Relaxed structures: Im-3m Nb(100) on Pmc21 AlGaN2(010) [wurtzite (10-10)]

3 cells of Nb(100) on 2 of AlGaN2(010), with [001] along [100]; the film is strained by +3.0% and −4.6% in the plane and +1.2% along its normal. The learned potential PET-MAD placed the film on the substrate, for up to three pairs of terminations. DFT then relaxed up to 6 Å on each side of the interface, with the rest of the substrate held and the rest of the film rigid, and the same atoms of each slab alone.

The strained slab of Im-3m Nb(100) alone (Nb21), relaxed in r2SCAN+rVV10:
21
Lattice="3.1415 0 0 0 10.1755 0 0 0 23.04" pbc="T T F"
Nb 1.597 0.248 6.673
Nb 1.597 3.64 6.673
Nb 1.597 7.032 6.673
Nb 0.026 1.946 8.172
Nb 0.026 5.338 8.172
Nb 0.026 8.73 8.172
Nb 1.598 0.251 9.84
Nb 1.598 3.643 9.84
Nb 1.598 7.035 9.84
Nb 0.028 1.948 11.518
Nb 0.028 5.34 11.518
Nb 0.028 8.732 11.518
Nb 1.599 0.253 13.191
Nb 1.599 3.644 13.191
Nb 1.599 7.036 13.191
Nb 0.026 1.946 14.861
Nb 0.026 5.338 14.861
Nb 0.026 8.729 14.861
Nb 1.596 0.245 16.369
Nb 1.596 3.637 16.369
Nb 1.596 7.029 16.369
